Relaxed structures: amorphous SiO2/HfO2 with an oxide layer of 75% U and 25% Ac

Each slab has the added oxide between SiO2 below and HfO2 above. Learned potentials melted, quenched and relaxed it. DFT then relaxed only its middle, for up to 12 steps.

A slab (Ac2Hf24O117Si24U6), relaxed in r2SCAN:
173
Lattice="10.5 0 0 0 10.5 0 0 0 30" pbc="T T F"
O 1.002 2.716 5.195
O 2.278 7.878 5.217
O 2.104 0.169 5.258
O 9.487 4.816 5.312
O 1.642 5.239 5.324
O 3.65 2.209 5.46
O 10.461 9.365 5.52
Si 0.465 4.179 5.737
Si 2.14 1.703 5.81
Si 1.547 9.244 5.799
O 4.192 6.049 5.902
Si 2.596 6.413 5.922
O 9.032 7.354 5.903
O 7.857 9.764 5.866
O 6.905 5.936 5.96
O 5.622 3.816 6.059
O 6.033 1.217 6.232
Si 8.516 5.862 6.173
Si 9.152 8.893 6.331
Si 4.952 2.414 6.408
Si 5.515 5.344 6.575
Si 6.982 0.121 6.934
O 0.287 3.91 7.327
O 2.01 1.713 7.446
O 1.738 9.137 7.402
O 2.138 6.531 7.477
O 8.753 5.523 7.737
O 6.092 9.52 7.764
O 8.085 0.843 7.918
O 4.447 2.524 7.958
O 9.304 9.105 7.967
O 5.449 5.414 8.211
O 3.814 0.083 8.326
Si 2.284 7.912 8.299
Si 9.769 4.477 8.428
Si 3.244 1.565 8.488
O 3.886 8.082 8.548
Si 4.805 9.402 8.735
Si 8.912 10.341 8.931
O 8.647 3.52 9.173
O 10.082 0.597 9.718
O 0.214 4.852 9.709
Si 5.12 4.851 9.651
O 1.619 7.987 9.74
O 6.09 3.597 9.873
O 2.878 1.926 10.002
O 7.948 9.611 10.019
O 3.677 4.337 10.084
O 5.34 9.357 10.294
Si 7.6 3.532 10.4
O 5.477 6.102 10.617
Si 6.798 9.219 11.028
O 7.577 2.073 11.089
Si 3.168 3.136 11.055
Si 10.47 1.118 11.245
Si 0.36 4.233 11.217
O 10.204 2.743 11.258
O 7.677 4.913 11.387
O 1.369 0.575 11.724
O 1.88 3.844 11.732
Si 6.619 6.125 11.73
O 7.076 7.74 11.748
Ac 2.394 8.932 11.737
O 9.335 0.517 12.262
O 4.008 2.602 12.337
O 10.47 5.308 12.322
O 2.878 6.459 12.294
O 6.867 10.281 12.281
Si 7.856 1.126 12.363
O 5.916 5.979 13.195
O 4.729 8.974 13.155
O 7.633 2.023 13.645
U 1.663 5.945 13.598
O 1.186 7.877 13.552
U 6.207 8.612 14.223
Hf 3.679 2.51 14.311
O 3.74 4.581 14.481
Si 5.127 5.502 14.572
O 2.072 1.545 14.904
O 5.253 1.583 14.958
O 0.819 5.187 15.018
O 7.347 9.998 15.122
O 4.668 6.925 15.199
O 7.428 7.517 15.177
Hf 7.228 2.856 15.334
O 6.157 4.503 15.299
O 4.893 9.332 15.842
O 8.976 3.473 15.917
O 1.955 7.643 16.613
O 0.288 0.066 16.751
Hf 5.115 0.61 16.823
O 3.642 2.434 16.778
Ac 8.672 8.869 16.866
U 1.683 1.32 16.973
Hf 3.855 8.021 16.951
O 6.735 1.963 17.057
O 1.429 3.552 17.071
O 10.091 6.32 17.178
O 3.127 10.327 17.211
Hf 9.974 4.208 17.4
O 4.241 6.107 17.599
Hf 3.263 4.299 17.678
Si 0.969 6.977 17.724
O 6.479 9.931 17.854
O 5.41 4.09 18.265
O 10.177 2.244 18.375
O 8.241 4.2 18.528
O 1.883 5.837 18.454
O 6.804 7.275 18.517
O 0.509 8.173 18.741
O 4.808 1.328 18.873
O 4.386 8.38 18.972
U 6.641 2.811 19.057
O 1.951 1.434 19.309
Hf 5.43 6.141 19.314
O 3.127 3.836 19.547
O 8.591 9.234 19.486
O 10.453 4.875 19.56
Hf 6.616 9.042 19.585
O 7.572 1.377 19.663
Hf 0.072 1.788 20.205
O 6.623 4.827 20.359
Hf 1.863 5.151 20.477
Hf 10.133 8.487 20.483
U 3.732 1.431 20.6
O 3.514 6.423 20.585
U 8.733 5.013 20.659
O 8.692 6.916 20.741
O 2.945 10.184 20.806
O 5.133 2.769 20.923
O 8.908 3.131 20.942
O 5.801 7.407 20.958
Hf 3.92 8.349 20.962
O 5.477 10.11 21.021
O 0.221 10.354 21.022
O 1.078 3.26 21.166
O 0.809 6.848 21.16
O 2.181 1.535 22.735
O 7.428 1.531 22.723
O 2.184 5.032 22.741
O 7.431 5.037 22.725
O 2.181 8.527 22.734
O 7.43 8.529 22.729
O 4.902 1.523 22.923
O 10.157 1.533 22.924
O 4.907 5.026 22.932
O 10.158 5.03 22.929
O 4.905 8.524 22.929
O 10.156 8.531 22.923
Hf 0.775 3.281 23.223
Hf 6.018 3.275 23.207
Hf 0.775 6.781 23.22
Hf 6.024 6.776 23.217
Hf 0.773 10.28 23.214
Hf 6.019 10.276 23.212
Hf 3.437 1.522 24.319
Hf 8.684 1.53 24.308
Hf 3.44 5.023 24.325
Hf 8.685 5.03 24.311
Hf 3.437 8.522 24.32
Hf 8.688 8.53 24.311
O 2.145 3.275 24.698
O 4.589 3.27 24.742
O 7.393 3.282 24.674
O 9.833 3.279 24.744
O 2.145 6.782 24.697
O 4.589 6.772 24.747
O 7.395 6.781 24.691
O 9.834 6.782 24.738
O 2.146 10.28 24.686
O 4.588 10.272 24.745
O 7.393 10.286 24.681
O 9.834 10.28 24.737

A slab (Ac2Hf24O117Si24U6), relaxed in r2SCAN:
173
Lattice="10.5 0 0 0 10.5 0 0 0 30" pbc="T T F"
O 3.56 4.599 5.017
O 1.228 3.155 5.22
O 5.62 2.829 5.343
O 6.222 5.467 5.271
O 1.014 5.761 5.37
O 0.452 0.403 5.615
O 6.392 0.08 5.728
Si 5.069 4.354 5.664
Si 2.032 4.522 5.669
O 8.871 6.285 5.685
O 6.923 8.059 5.793
O 0.21 8.219 5.875
Si 7.275 6.494 6.026
Si 0.953 1.858 6.181
Si 10.4 6.647 6.171
Si 6.131 1.59 6.295
Si 10.399 9.663 6.548
Si 7.186 9.444 6.607
O 8.786 9.761 6.718
O 2.431 1.623 6.79
O 7.603 1.926 6.855
O 10.278 2.245 7.235
O 4.848 4.446 7.271
O 2.263 4.556 7.281
O 5.017 1.381 7.449
O 8.531 4.134 7.61
O 7.056 6.276 7.618
Si 8.781 2.547 7.742
O 0.083 6.417 7.781
Si 3.51 1.493 7.983
O 0.661 9.747 7.993
O 6.623 9.384 8.142
Si 3.548 4.322 8.24
Si 7.683 5.137 8.549
O 3.064 0.186 8.792
O 3.448 2.837 8.887
O 8.835 8.09 8.945
Si 1.859 9.646 9.074
Si 9.834 6.835 9.202
O 8.836 2.32 9.323
O 6.539 4.344 9.415
O 2.45 8.148 9.375
Si 7.603 9.032 9.395
O 3.609 5.261 9.549
O 8.783 5.677 9.618
O 8.341 10.39 9.784
Si 8.088 1.345 10.34
O 6.519 1.833 10.411
O 0.331 7.156 10.444
O 6.681 8.607 10.628
O 1.285 9.769 10.628
Si 6.217 3.421 10.707
Si 1.611 8.101 10.837
Si 3.57 4.719 11.107
O 4.652 3.436 11.168
O 2.107 4.133 11.454
O 8.744 1.441 11.781
O 7.134 3.905 11.913
O 4.109 5.805 12.145
O 2.301 7.891 12.246
Si 6.536 8.689 12.252
Ac 3.37 1.069 12.439
O 4.976 8.674 12.645
O 1.024 1.717 12.657
O 7.351 7.368 12.731
O 7.128 10.133 12.821
O 9.541 3.861 12.99
Si 8.198 0.803 13.173
Si 7.963 3.729 13.289
U 1.084 3.911 13.38
O 0.971 5.784 13.539
Hf 3.826 7.206 13.512
O 9.527 0.129 13.813
O 3.046 3.157 13.75
O 7.641 2.194 13.9
Si 0.454 0.891 13.972
O 7.544 4.996 14.203
Si 7.269 6.616 14.186
O 1.666 10.414 14.357
O 4.296 0.404 14.455
O 5.7 6.832 14.582
O 0.205 2.134 14.963
O 3.475 5.786 15.06
O 8.324 7.41 15.107
O 1.382 4.261 15.532
O 3.425 8.218 15.492
O 5.338 2.894 15.583
Hf 3.461 3.73 15.724
U 3.23 10.446 16.024
O 7.456 0.188 16.067
Ac 0.845 6.787 16.071
O 2.615 1.928 16.261
Hf 4.817 6.762 16.53
O 8.695 2.671 16.606
O 5.844 8.627 16.74
U 6.554 1.817 16.774
U 7.742 8.551 16.943
U 0.021 2.937 17.035
O 9.861 5.051 17.039
O 6.846 6.291 17.003
O 9.611 8.485 17.046
O 4.811 0.662 17.152
O 4.277 4.824 17.23
O 1.84 9.862 17.32
O 6.587 3.702 17.942
O 1.463 3.655 18.062
Hf 8.027 5.134 18.2
O 1.735 6.521 18.369
O 6.998 1.103 18.588
O 4.519 6.982 18.628
O 10.436 1.404 18.654
O 7.684 8.167 18.951
O 2.701 1.493 19.076
Hf 5.04 4.778 19.09
O 9.386 3.695 19.194
O 9.518 6.25 19.265
Hf 1.34 10.344 19.3
Hf 0.668 5.102 19.398
O 6.731 5.642 19.66
O 5.01 2.942 19.922
O 3.084 4.713 19.939
O 2.654 9.028 19.93
O 10.239 9.392 19.911
Hf 2.945 7.142 20.02
Hf 6.21 1.003 20.431
O 5.984 9.594 20.379
Hf 9.858 2.188 20.496
Hf 6.288 7.638 20.502
U 2.939 2.627 20.596
Hf 9.731 7.684 20.639
O 0.913 3.589 20.77
O 1.006 6.551 20.964
O 1.092 1.1 21.07
O 8.092 1.338 21.107
O 4.592 6.612 21.121
O 4.279 1.099 21.227
O 8.007 7.01 21.3
O 2.773 2.517 22.802
O 6.276 2.52 22.799
O 9.767 2.523 22.803
O 2.789 7.766 22.795
O 6.282 7.769 22.795
O 9.775 7.771 22.801
O 2.781 5.239 22.994
O 6.281 5.241 22.997
O 9.781 5.245 23.004
O 2.778 10.491 22.991
O 6.282 10.494 22.99
O 9.78 10.493 22.993
Hf 1.029 1.107 23.284
Hf 4.529 1.108 23.279
Hf 8.029 1.112 23.282
Hf 1.034 6.354 23.284
Hf 4.533 6.357 23.281
Hf 8.03 6.36 23.287
Hf 2.779 3.77 24.387
Hf 6.278 3.771 24.387
Hf 9.777 3.772 24.391
Hf 2.783 9.019 24.38
Hf 6.282 9.022 24.379
Hf 9.78 9.023 24.384
O 1.023 2.475 24.757
O 4.528 2.477 24.754
O 8.022 2.478 24.759
O 1.033 4.917 24.817
O 4.527 4.92 24.812
O 8.028 4.922 24.816
O 1.038 7.725 24.751
O 4.537 7.728 24.752
O 8.027 7.73 24.759
O 1.031 10.166 24.81
O 4.53 10.17 24.804
O 8.033 10.172 24.807

A slab (Ac2Hf24O117Si24U6), relaxed in r2SCAN:
173
Lattice="10.5 0 0 0 10.5 0 0 0 30" pbc="T T F"
O 8.038 7.598 5.003
O 9.515 9.741 5.026
O 1.297 8.131 5.089
O 1.614 5.299 5.206
O 1.598 0.231 5.253
O 8.597 4.931 5.389
O 2.584 2.646 5.503
O 6.602 9.758 5.482
Si 8.099 9.102 5.633
Si 0.568 9.525 5.586
Si 1.216 6.733 5.929
O 4.185 0.449 5.964
O 0.085 3.268 6.001
Si 1.607 3.85 6.011
Si 8.619 6.443 5.967
Si 2.69 1.112 6.086
O 10.165 6.702 6.369
Si 9.147 3.828 6.464
O 7.977 2.748 6.63
Si 5.559 10.349 6.622
O 8.351 9.051 7.245
O 0.426 9.484 7.213
O 7.773 6.522 7.34
O 2.138 6.81 7.264
O 6.371 1.012 7.369
O 2.039 4.202 7.529
O 2.243 1.185 7.655
O 9.152 0.88 7.83
Si 7.746 1.691 7.826
O 5.19 9.317 7.854
O 9.245 4.48 7.973
Si 9.56 9.828 8
Si 2.451 5.575 8.277
Si 8.066 5.465 8.52
O 4.051 5.562 8.523
O 6.657 4.666 8.6
Si 2.389 1.198 9.275
Si 5.444 5.55 9.312
O 7.483 1.924 9.395
Si 5.388 8.742 9.353
O 5.871 7.154 9.46
O 9.529 9.4 9.537
O 1.63 5.744 9.64
O 3.853 0.796 9.925
O 8.506 6.066 9.91
O 1.698 10.337 9.899
O 3.92 8.68 10.052
O 6.268 9.942 10.065
O 1.975 2.5 10.204
Si 6.927 0.882 10.528
O 5.211 4.626 10.64
Si 3.128 9.949 10.641
Si 9.154 9.529 11.118
Si 1.428 5.912 11.239
O 8.186 0.333 11.394
O 6.028 1.953 11.358
Si 8.866 6.605 11.38
O 8.398 8.137 11.512
O 10.444 6.413 11.58
Si 2.288 2.982 11.745
Si 5.4 3.406 11.681
O 2.447 6.989 11.836
O 1.639 4.435 11.905
O 10.421 9.691 12.039
O 3.891 3.033 12.213
O 3.033 9.871 12.25
O 8.099 5.7 12.454
O 5.118 7.758 12.48
O 1.933 1.998 13.003
O 6.127 4.024 12.964
U 3.579 7.939 13.341
Si 7.402 4.815 13.578
O 3.738 5.761 13.79
Ac 0.824 10.451 13.93
O 8.392 3.609 14.071
O 5.449 1.28 14.191
Hf 3.587 2.011 14.38
O 1.973 8.149 14.432
O 6.199 9.136 14.553
O 6.834 5.664 14.814
O 0.132 2.36 14.931
O 3.218 0.203 15.099
O 0.42 5.921 15.243
O 8.927 0.287 15.373
O 4.485 3.53 15.395
U 4.779 5.524 15.443
U 6.426 0.097 15.55
O 4.408 7.403 15.551
U 8.996 2.6 15.743
O 7.028 1.802 16.337
O 2.59 2.24 16.384
U 1.303 6.873 16.449
O 2.808 5.273 16.636
O 1.039 10.173 16.641
O 8.907 4.332 16.86
O 9.876 8.147 16.853
Hf 3.004 0.446 17.197
O 4.845 9.912 17.224
O 7.464 9.485 17.258
U 9.607 9.997 17.298
O 5.319 4.994 17.411
O 9.808 1.664 17.496
Hf 3.404 3.624 17.701
O 2.102 7.775 17.861
O 4.44 1.953 18.148
O 0.148 5.901 18.153
Si 9.321 4.988 18.289
Hf 5.939 9.243 18.797
O 8.042 5.812 18.883
O 2.01 0.597 19.011
O 1.877 3.313 19.018
O 9.664 3.725 19.285
Hf 5.969 5.279 19.261
O 9.925 10.483 19.315
O 7.107 0.307 19.393
O 6.82 3.43 19.435
O 6.106 7.343 19.416
Hf 0.295 1.923 19.473
O 4.132 4.478 19.652
Hf 5.665 1.758 19.87
O 4.586 10.191 19.934
Ac 0.854 7.145 20.312
O 9.263 8.479 20.552
Hf 2.854 0.226 20.862
O 9.37 1.872 20.923
Hf 2.761 3.643 20.896
Hf 8.308 3.728 20.935
Hf 7.872 7.088 20.894
Hf 8.413 10.44 20.925
O 4.079 2.007 21.04
O 9.269 5.6 21.144
O 1.518 1.913 21.259
O 6.692 5.321 21.29
O 1.733 9.142 21.317
O 6.917 1.894 21.449
O 1.693 5.229 21.376
O 6.946 8.982 21.37
O 2.826 0.163 23.013
O 8.076 0.163 23.017
O 2.824 3.663 23.015
O 8.076 3.663 23.019
O 2.826 7.163 23.012
O 8.078 7.162 23.018
O 0.297 0.163 23.206
O 5.548 0.163 23.21
O 0.296 3.664 23.21
O 5.546 3.661 23.209
O 0.297 7.164 23.209
O 5.55 7.162 23.209
Hf 1.412 1.914 23.497
Hf 6.664 1.913 23.502
Hf 1.411 5.415 23.496
Hf 6.663 5.411 23.5
Hf 1.413 8.913 23.494
Hf 6.664 8.912 23.499
Hf 4.076 0.161 24.599
Hf 9.329 0.162 24.6
Hf 4.075 3.66 24.6
Hf 9.326 3.662 24.603
Hf 4.076 7.162 24.596
Hf 9.327 7.163 24.602
O 2.781 1.915 24.971
O 5.223 1.912 25.026
O 8.033 1.915 24.977
O 10.474 1.911 25.023
O 2.78 5.417 24.97
O 5.221 5.411 25.022
O 8.031 5.414 24.976
O 10.473 5.413 25.024
O 2.782 8.916 24.969
O 5.223 8.911 25.022
O 8.032 8.915 24.975
O 10.475 8.913 25.022

A slab (Ac2Hf24O117Si24U6), relaxed in r2SCAN:
173
Lattice="10.5 0 0 0 10.5 0 0 0 31" pbc="T T F"
O 6.117 7.909 5.549
O 3.55 8.438 5.487
O 8.722 7.001 5.72
O 0.806 8.001 5.682
O 2.307 5.9 5.928
O 5.354 0.035 6.146
Si 2.321 7.546 6.109
O 6.654 5.325 6.189
Si 4.986 8.916 6.174
Si 7.18 6.887 6.279
O 6.625 2.439 6.551
Si 10.06 7.42 6.586
O 7.717 10.283 7.015
Si 6.469 0.862 7.071
O 0.992 3.598 7.122
Si 6.401 3.985 7.132
Si 1.484 5.181 7.177
O 0.138 6.085 7.346
O 9.618 8.591 7.638
O 4.889 4.062 7.702
O 2.421 7.739 7.724
O 7.299 7.582 7.765
O 4.834 8.659 7.78
Si 8.091 9.01 8.002
O 7.447 4.266 8.331
O 2.571 5.163 8.403
Si 1.266 2.675 8.457
O 0.709 1.144 8.57
O 2.889 2.609 8.648
Si 3.432 8.661 8.574
O 2.777 10.134 8.567
O 6.251 1.048 8.696
Si 3.678 4.028 8.768
O 7.741 9.498 9.499
Si 1.696 0.287 9.55
O 0.595 3.433 9.722
Si 7.486 4.912 9.826
Si 7.021 0.37 10.004
O 8.677 6.002 9.977
O 3.767 8.14 10.032
O 0.853 9.631 10.245
O 3.972 3.729 10.383
O 6.088 5.57 10.363
O 8.207 1.298 10.594
O 2.437 1.224 10.673
O 7.804 3.753 10.865
O 5.979 0.152 11.237
Si 3.161 2.577 11.276
Si 0.521 3.752 11.298
Si 9.536 6.299 11.326
O 0.332 5.34 11.391
O 9.861 7.864 11.391
Si 3.456 7.812 11.575
Si 0.672 8.798 11.614
Si 8.343 2.477 11.683
O 4.014 6.329 11.831
O 1.874 7.731 11.803
Si 5.531 5.827 11.878
O 9.891 2.854 12.04
O 1.917 3.348 12.049
O 4.054 2.004 12.478
O 4.147 8.947 12.493
O 6.388 6.989 12.626
O 8.727 5.882 12.667
O 5.572 4.551 12.898
O 0.628 9.781 12.864
O 8.735 0.344 13.032
O 7.359 2.481 12.995
U 5.107 0.205 13.147
Si 7.715 6.785 13.558
O 8.266 8.205 14.003
O 3.737 0.186 14.449
U 9.518 9.928 14.37
U 6.547 3.68 14.498
O 6.493 10.34 14.562
Ac 2.155 2.075 14.768
O 7.385 5.75 14.815
O 5.315 2.201 14.894
O 0.155 0.939 15.064
O 0.122 8.461 15.282
O 2.688 4.262 15.743
O 7.766 2.36 15.792
O 5.783 4.508 16.176
O 1.085 6.35 16.385
U 6.79 0.797 16.582
Si 10.44 7.474 16.576
O 8.559 10.016 16.571
Si 1.54 4.851 16.736
O 8.993 6.789 16.711
O 0.262 3.835 16.814
Hf 7.275 5.928 17.07
O 5.69 9.933 17.191
O 3.12 2.175 17.35
O 5.677 2.17 17.795
U 4.265 3.642 17.812
O 6.224 7.326 17.844
O 0.213 8.425 17.844
O 0.303 1.219 18.125
O 8.089 4.415 18.174
O 2.347 4.872 18.168
O 8.199 1.327 18.325
Hf 9.686 2.958 18.276
Hf 9.75 10.093 18.307
O 5.524 4.782 18.751
Hf 5.285 8.707 19.058
O 3.344 9.149 19.282
O 0.585 3.337 19.739
Ac 2.325 1.048 19.769
O 5.976 10.393 19.783
O 3.477 3.332 19.878
O 0.681 6.486 19.986
O 0.751 9.728 20.027
O 8.741 9.981 20.049
O 8.294 6.252 20.095
O 3.257 6.434 20.077
O 8.648 2.952 20.166
Hf 7.196 4.49 20.246
Hf 7.396 1.099 20.266
Hf 1.936 4.846 20.299
Hf 1.987 8.078 20.39
O 6.16 2.625 20.713
O 5.698 7.743 20.694
O 5.705 4.963 21.53
O 0.472 1.273 21.637
U 9.613 6.554 21.552
Hf 9.971 2.984 21.704
Hf 4.469 3.125 21.709
Hf 4.497 6.596 21.664
Hf 9.945 10.003 21.686
O 0.469 4.784 21.845
O 0.453 8.15 21.915
O 3.339 1.532 21.974
O 8.411 1.153 22.083
O 3.136 4.73 22.077
O 8.402 4.675 22.071
O 3.069 8.094 22.073
O 8.494 8.193 22.105
O 4.361 3.01 23.776
O 9.61 3.007 23.774
O 4.361 6.499 23.775
O 9.61 6.504 23.774
O 4.364 9.999 23.77
O 9.616 10.001 23.774
O 1.831 3.002 23.965
O 7.081 3.004 23.968
O 1.832 6.501 23.965
O 7.082 6.502 23.971
O 1.836 10.002 23.973
O 7.087 10.001 23.963
Hf 2.947 1.254 24.255
Hf 8.199 1.254 24.251
Hf 2.951 4.753 24.257
Hf 8.2 4.753 24.257
Hf 2.951 8.251 24.253
Hf 8.202 8.252 24.256
Hf 0.362 3.003 25.359
Hf 5.613 3.002 25.361
Hf 0.364 6.502 25.36
Hf 5.613 6.5 25.362
Hf 0.363 10.001 25.362
Hf 5.616 10 25.354
O 4.316 1.255 25.726
O 9.564 1.256 25.727
O 4.317 4.76 25.735
O 9.568 4.76 25.732
O 4.32 8.253 25.725
O 9.57 8.254 25.732
O 6.758 1.249 25.776
O 1.507 1.254 25.784
O 1.511 4.75 25.783
O 6.761 4.749 25.786
O 1.512 8.25 25.782
O 6.762 8.254 25.783

A slab (Ac2Hf24O117Si24U6), relaxed in r2SCAN:
173
Lattice="10.5 0 0 0 10.5 0 0 0 30" pbc="T T F"
O 10.174 3.996 5.087
O 0.719 6.55 5.155
O 10.313 9.225 5.248
O 7.575 3.194 5.389
O 9.475 1.37 5.478
O 2.319 4.42 5.465
O 6.128 1.006 5.565
O 4.923 3.544 5.74
Si 0.816 5 5.719
Si 9.132 2.937 5.795
Si 0.765 8.012 5.859
O 2.261 8.677 5.919
O 4.152 6.164 6.008
Si 10.264 0.127 6.132
Si 6.217 2.586 6.066
O 5.412 8.695 6.142
Si 3.755 4.588 6.238
O 3.888 0.28 6.318
O 1.303 0.606 6.348
Si 5.433 10.312 6.459
Si 2.505 10.096 6.721
Si 4.936 7.294 6.884
O 0.504 5.069 7.317
O 6.242 6.45 7.331
O 9.269 3.171 7.4
O 0.287 7.834 7.403
O 9.679 10.195 7.595
O 6.409 2.52 7.691
O 3.454 4.271 7.802
O 8.171 8.088 7.753
O 6.099 10.469 7.942
Si 9.75 4.507 8.185
O 4.032 7.667 8.188
Si 9.619 8.668 8.153
O 8.523 5.543 8.311
Si 7.463 6.754 8.324
O 2.544 9.824 8.313
Si 6.594 1.3 8.753
Si 3.281 8.687 9.186
O 8.085 0.933 9.333
Si 2.981 4.235 9.348
O 2.05 2.944 9.61
O 10.151 3.981 9.621
O 2.165 5.586 9.673
O 6.677 7.097 9.719
O 9.678 9.125 9.709
O 0.103 1.258 9.756
Si 9.388 0.238 10.045
O 2.083 8.107 10.072
O 4.576 9.046 10.118
O 5.845 1.644 10.18
Si 0.547 2.757 10.247
O 4.229 4.237 10.405
Si 5.942 8.283 10.534
Si 2.021 6.68 10.834
O 7.053 9.398 10.883
O 0.646 6.459 11.608
O 9.279 0.12 11.707
Si 6.044 1.852 11.784
O 0.366 2.911 11.788
O 3.325 6.741 11.789
Si 4.123 4.096 12.036
O 5.677 7.716 12.073
O 7.367 2.756 12.267
O 4.821 2.684 12.416
O 8.466 7.639 12.542
O 6.102 0.529 12.721
O 2.727 4.247 12.713
O 5.192 5.223 12.757
Si 4.539 6.763 12.823
O 0.375 8.858 12.978
U 7.292 9.339 12.958
Si 10.202 10.348 13.098
O 9.014 4.962 13.347
U 10.133 6.934 13.377
O 0.644 0.926 13.664
Ac 0.964 3.24 13.922
U 7.304 4.006 13.913
O 8.838 10.174 14.045
O 4.234 7.389 14.225
O 0.818 5.937 14.423
O 6.803 8.62 14.665
O 2.953 2.055 15.04
O 7.106 5.382 15.085
O 6.184 2.624 15.163
O 8.797 3.136 15.42
O 9.623 7.803 15.411
O 4.331 10.062 15.678
O 1.671 8.889 15.763
U 4.34 1.747 16.216
U 3.689 8.3 16.152
O 7.3 0.169 16.385
Si 0.275 8.435 16.432
O 3.07 6.588 16.527
Hf 7.617 2.256 16.831
U 7.611 8.88 16.817
Ac 9.46 5.291 16.866
O 3.924 3.544 17.131
O 9.991 9.695 17.119
O 5.533 8.036 17.162
O 1.341 4.517 17.314
O 7.987 7.214 17.389
O 7.077 3.984 17.486
O 0.539 7.219 17.463
O 5.736 1.713 17.742
O 3.241 1.081 17.879
Hf 2.081 6.18 18.435
Hf 2.166 3.051 18.51
O 0.669 1.81 18.615
O 8.482 1.853 18.631
Hf 5.369 4.178 18.646
O 3.112 8.226 18.591
O 3.944 5.633 18.871
O 8.18 9.464 18.857
Hf 9.975 0.251 18.95
O 6.343 5.948 18.956
O 9.296 5.472 19.212
O 5.512 9.499 19.348
Hf 5.019 7.457 19.363
Hf 4.601 0.906 19.536
O 4.024 2.875 19.689
O 1.6 4.508 19.808
O 0.749 9.768 19.958
O 1.318 7.054 20.159
O 6.61 3.847 20.307
Hf 7.656 5.781 20.47
Hf 2.36 8.851 20.529
O 6.344 0.996 20.598
Hf 7.903 2.321 20.556
Hf 7.183 9.552 20.582
O 6.639 7.598 20.699
Hf 0.137 5.561 20.763
O 3.479 0.097 20.904
O 8.886 0.438 20.915
O 3.904 7.53 21.041
O 9.15 3.922 21.124
O 9.182 7.05 21.144
O 2.452 2.106 22.685
O 7.703 2.108 22.689
O 2.444 5.592 22.688
O 7.694 5.592 22.689
O 2.451 9.096 22.686
O 7.703 9.096 22.688
O 4.978 2.101 22.882
O 10.227 2.098 22.879
O 4.97 5.6 22.889
O 10.22 5.594 22.884
O 4.973 9.097 22.883
O 10.227 9.093 22.876
Hf 9.113 0.345 23.169
Hf 3.862 0.35 23.171
Hf 3.856 3.849 23.174
Hf 9.103 3.845 23.175
Hf 3.857 7.347 23.175
Hf 9.108 7.343 23.172
Hf 1.194 2.097 24.267
Hf 6.445 2.1 24.272
Hf 1.189 5.593 24.271
Hf 6.44 5.598 24.275
Hf 1.193 9.093 24.267
Hf 6.443 9.097 24.269
O 2.485 0.349 24.636
O 7.736 0.35 24.636
O 2.48 3.846 24.645
O 2.481 7.345 24.642
O 7.733 7.345 24.64
O 0.046 0.343 24.694
O 5.296 0.349 24.697
O 0.039 3.844 24.701
O 5.289 3.849 24.703
O 7.73 3.849 24.65
O 0.042 7.346 24.7
O 5.292 7.352 24.705
